Relaxed crystal structures

Li3Ba4H10 (I4/mmm), relaxed in r2SCAN+rVV10:
{"group": "I4/mmm", "cell": {"a": 4.009, "c": 29.797}, "sites": [["Li", "2a", 0, 0, 0], ["Li", "4e", 0, 0, 0.1332], ["Ba", "4e", 0, 0, 0.3005], ["Ba", "4e", 0, 0, 0.4333], ["H", "4c", 0, 0.5, 0], ["H", "4e", 0, 0, 0.0668], ["H", "4e", 0, 0, 0.2071], ["H", "8g", 0, 0.5, 0.1334]]}

MnNi5As (P4/mmm), relaxed in r2SCAN+rVV10:
{"group": "P4/mmm", "cell": {"a": 3.589, "c": 6.452}, "sites": [["Mn", "1a", 0, 0, 0], ["Ni", "1c", 0.5, 0.5, 0], ["Ni", "4i", 0, 0.5, 0.2732], ["As", "1d", 0.5, 0.5, 0.5]]}

FeB (Cmcm), relaxed in r2SCAN+rVV10:
{"group": "Cmcm", "cell": {"a": 2.897, "b": 7.575, "c": 2.917}, "sites": [["Fe", "4c", 0, 0.1459, 0.25], ["B", "4c", 0, 0.4332, 0.25]]}

MnFeAl4 (P4/mmm), relaxed in r2SCAN+rVV10:
{"group": "P4/mmm", "cell": {"a": 3.024, "c": 8.681}, "sites": [["Mn", "1a", 0, 0, 0], ["Fe", "1d", 0.5, 0.5, 0.5], ["Al", "2g", 0, 0, 0.3518], ["Al", "2h", 0.5, 0.5, 0.1647]]}

Fe3Sn (P63/mmc), relaxed in r2SCAN+rVV10:
{"group": "P6_3/mmc", "cell": {"a": 5.457, "c": 4.333}, "sites": [["Fe", "6h", 0.8489, 0.6978, 0.25], ["Sn", "2c", "1/3", "2/3", 0.25]]}
